Relaxed surfaces of VO2 (P42nm)

Miller indices refer to the conventional cell with roughly a = 4.5 Å, c = 2.8 Å. A slab's termination, or an adsorbate's site, needn't be the most stable one. Unless it was free, the lattice is the bulk crystal's, which may come from another functional.

A (102) slab (32 O and 16 V atoms, net moment 16 μB), relaxed in r2SCAN with the first 18 atoms held:
48
Lattice="4.5354 0 0 0 9.5065 0 0 0 25.5516" pbc="T T F"
O 3.625 7.292 10.807
V 0 1.702 11.184
O 0.91 5.554 11.352
O 3.178 0.374 11.485
V 2.268 4.292 11.863
O 1.357 8.144 12.03
O 3.625 2.964 12.164
V 0 6.881 12.541
O 0.91 1.227 12.709
O 3.178 5.553 12.843
V 2.268 9.471 13.22
O 1.357 3.816 13.388
O 3.625 8.143 13.521
V 0 2.554 13.898
O 0.91 6.406 14.066
O 3.178 1.226 14.2
V 2.268 5.143 14.577
O 1.357 8.995 14.745
O 2.466 7.42 6.236
O 4.131 9.477 7.343
V 3.225 7.892 7.535
O 1.49 2.041 7.81
O 4.237 6.649 8.178
V 0.29 1.064 8.477
O 1.038 4.653 8.712
O 2.09 8.118 8.843
V 2.082 3.374 9.068
O 3.684 2.12 9.248
V 4.454 5.778 9.762
O 0.877 0.366 9.972
O 3.206 4.618 10.103
V 2.334 8.576 10.608
O 1.404 2.933 10.677
O 3.645 3.886 14.928
V 0.081 7.754 15.108
O 0.901 2.132 15.546
O 3.251 6.422 15.611
V 2.254 0.978 16.098
O 1.402 4.714 16.231
O 3.593 8.995 16.238
V 4.5 3.573 16.492
O 1.028 7.233 16.846
O 3.221 2.104 16.872
V 2.667 6.092 17.29
O 1.189 0.287 17.648
V 0.059 8.481 17.577
O 3.635 4.712 17.706
O 3.368 7.442 18.404

A (201) slab (28 O and 14 V atoms, net moment 14 μB), relaxed in r2SCAN with the first 16 atoms held:
42
Lattice="4.5354 0 0 0 7.2761 0 0 0 26.4358" pbc="T T F"
V 2.268 6.372 11.07
O 3.178 0.69 11.176
O 0.91 2.081 11.713
V 0 3.846 11.956
O 3.625 5.44 12.063
O 1.357 6.831 12.6
V 2.268 1.32 12.843
O 3.178 2.914 12.949
O 0.91 4.305 13.486
V 0 6.071 13.73
O 3.625 0.389 13.836
O 1.357 1.779 14.373
V 2.268 3.545 14.616
O 3.178 5.139 14.723
O 0.91 6.53 15.26
V 0 1.019 15.503
O 1.132 0.563 7.156
O 2.677 3.273 7.337
V 2.145 1.765 7.866
O 0.939 5.218 8.03
V 0.184 6.628 8.435
O 3.543 0.997 8.564
O 1.256 2.485 9.16
V 2.277 4.224 9.171
O 3.251 5.795 9.27
O 0.946 7.221 9.895
O 3.583 3.274 10.246
V 4.422 1.673 10.27
O 1.352 4.674 10.728
O 3.602 2.627 15.735
O 1.314 4 16.237
V 2.173 5.664 16.256
O 3.226 0.065 16.59
O 0.995 1.499 17.187
V 0.024 3.081 17.333
O 3.54 4.797 17.34
O 1.277 6.314 17.93
V 2.466 0.661 18.095
O 3.224 2.089 18.442
V 4.426 5.525 18.635
O 0.444 4.03 19.169
O 3.417 6.719 19.36

A (101) slab (20 O and 10 V atoms, net moment 10 μB), relaxed in r2SCAN with the first 10 atoms held:
30
Lattice="4.5354 0 0 0 5.3538 0 0 0 25.6424" pbc="T T F"
O 3.625 0.65 11.133
O 3.178 3.326 11.133
O 1.357 1.784 12.1
O 0.91 4.461 12.1
V 0 0.693 12.914
V 2.268 3.369 12.914
O 3.625 2.161 13.542
O 3.178 4.838 13.542
O 0.91 0.619 14.51
O 1.357 3.296 14.51
O 0.935 1.456 7.324
O 1.332 4.132 7.324
V 2.048 0.424 8.131
V 0.22 3.101 8.131
O 3.197 1.735 8.632
O 3.606 4.412 8.632
O 1.32 0.283 9.704
O 0.948 2.96 9.704
V 2.335 1.798 10.503
V 4.468 4.475 10.503
V 0.057 2.171 15.252
V 2.21 4.847 15.252
O 3.177 1.055 16.011
O 3.626 3.732 16.011
O 0.956 2.203 17.071
O 1.311 4.879 17.071
V 2.39 1.199 17.575
V 4.413 3.876 17.575
O 3.258 2.357 18.405
O 3.545 5.034 18.405

A (211) slab (28 O and 14 V atoms, net moment 14 μB), relaxed in r2SCAN with the first 16 atoms held:
42
Lattice="5.3538 0 0 2.3305 6.6183 0 0 0 25.4576" pbc="T T F"
O 4.704 3.238 10.909
V 0.819 2.157 11.141
V 1.984 5.466 11.141
O 2.404 0.94 11.246
O 5.081 0.634 11.572
O 5.869 5.3 12.235
O 3.193 4.994 12.56
V 3.496 0.603 12.793
V 4.661 3.912 12.793
O 6.247 2.695 12.898
O 3.57 2.389 13.223
O 2.027 0.437 13.886
O 4.704 0.13 14.212
V 1.984 2.358 14.444
V 3.15 5.667 14.444
O 4.735 4.45 14.549
O 4.904 0.416 7.007
O 4.774 6.112 7.607
V 6.335 5.512 7.725
O 5.053 3.444 7.814
O 2.324 4.182 7.863
V 4.977 1.768 8.088
O 3.445 1.778 8.922
V 3.295 3.699 9.205
O 0.847 1.428 9.26
V 2.344 0.186 9.541
O 6.301 5.854 9.538
O 3.544 5.451 9.936
O 2 3.583 10.521
O 2.064 4.18 14.948
O 5.792 2.206 15.504
O 3.119 1.918 15.938
V 5.901 4.02 16.086
V 4.704 0.899 16.163
O 3.197 6.304 16.289
O 5.902 5.91 16.589
O 1.653 3.419 17.532
V 4.415 5.95 17.489
O 4.27 4.163 17.647
V 3.059 2.489 17.742
O 4.683 1.435 17.787
O 2.222 0.701 18.469
